Relaxed structures from a DFT study of anatase TiO2 with 2 Sc for Ti and 2 Sb for Ti in 8 formula units; lowest arrangement found, stress-free

They can include metastable forms, forms that only their symmetry keeps from distorting, and reference structures, such as a clean host or a free molecule. Many lattices were held, and may come from another functional. Learned potentials proposed many of the starting structures, and made any amorphous part.

A crystal, started in the anatase structure (16 O, 2 Sb, 2 Sc and 4 Ti atoms), loosely relaxed in PBEsol with the lattice free:
24
Lattice="3.8475 3.8807 -0.0238 3.853 -3.8862 0.0129 0.0136 0.0457 -9.861" pbc="T T T"
Ti 0.097 -0.036 -9.764
Ti 3.86 -0.015 -9.768
O 3.901 1.993 -9.514
O 3.906 -1.891 -9.417
O 3.887 -3.771 -7.857
O 3.918 -0.012 -7.864
Ti 3.925 -1.888 -7.457
Sc 3.861 1.995 -7.447
O 2.046 -1.891 -6.906
O 5.74 -1.895 -6.872
O 3.916 -1.915 -5.311
O 3.877 1.962 -5.301
Ti 1.967 1.875 -4.972
Sb 1.978 -1.924 -4.926
O 1.966 0.039 -4.545
O 5.823 0.007 -4.48
O 5.818 -1.871 -2.968
O 1.954 -1.931 -2.912
Sb 5.812 0.013 -2.404
Sc 1.961 0.092 -2.382
O 3.853 -3.831 -1.925
O 3.923 0.007 -1.947
O 5.811 -0.017 -0.382
O 1.969 -0.008 -0.304

A crystal, started in the anatase structure (ScTi2SbO8), loosely relaxed in PBEsol with the lattice free:
{"group": "C2/m", "cell": {"a": 7.759, "b": 7.713, "c": 9.846, "beta": 90.14}, "sites": [["O", "4i", 0.1208, 0.5, 0.9209], ["O", "4i", 0.1229, 0, 0.3476], ["O", "4i", 0.1262, 0.5, 0.3395], ["O", "4i", 0.1323, 0, 0.9175], ["O", "8j", 0.1234, 0.2541, 0.1823], ["O", "8j", 0.1253, 0.2532, 0.5803], ["Sb", "4i", 0.1258, 0.5, 0.1323], ["Sc", "4i", 0.1188, 0, 0.131], ["Ti", "8j", 0.1253, 0.2439, 0.3842]]}

A crystal, started in the anatase structure (ScTi2SbO8), relaxed in PBEsol with the lattice free:
{"group": "P222_1", "cell": {"a": 5.436, "b": 5.441, "c": 9.995}, "sites": [["O", "4e", 0.0071, 0.2379, 0.9462], ["O", "4e", 0.2463, 0.0031, 0.793], ["O", "4e", 0.2472, 0.498, 0.712], ["O", "4e", 0.49, 0.2408, 0.0512], ["Sb", "2d", 0.5, 0.2477, 0.25], ["Sc", "2b", 0.2424, 0.5, 0.5], ["Ti", "2a", 0.2388, 0, 0], ["Ti", "2c", 0, 0.2533, 0.75]]}

A crystal, started in the anatase structure (ScTi2SbO8), relaxed in r2SCAN+rVV10 with the lattice free:
{"group": "P222_1", "cell": {"a": 5.436, "b": 5.441, "c": 9.943}, "sites": [["O", "4e", 0.0075, 0.238, 0.947], ["O", "4e", 0.2473, 0.0021, 0.7912], ["O", "4e", 0.2479, 0.4988, 0.7137], ["O", "4e", 0.4903, 0.2405, 0.0511], ["Sb", "2d", 0.5, 0.2481, 0.25], ["Sc", "2b", 0.2431, 0.5, 0.5], ["Ti", "2a", 0.2393, 0, 0], ["Ti", "2c", 0, 0.2526, 0.75]]}

A crystal, started in the anatase structure (ScTi2SbO8), relaxed in LDA with the lattice free:
{"group": "P222_1", "cell": {"a": 5.392, "b": 5.398, "c": 9.912}, "sites": [["O", "4e", 0.0065, 0.2381, 0.9464], ["O", "4e", 0.2463, 0.0033, 0.793], ["O", "4e", 0.2471, 0.4982, 0.7123], ["O", "4e", 0.4898, 0.2409, 0.0508], ["Sb", "2d", 0.5, 0.2476, 0.25], ["Sc", "2b", 0.2427, 0.5, 0.5], ["Ti", "2a", 0.2388, 0, 0], ["Ti", "2c", 0, 0.2535, 0.75]]}
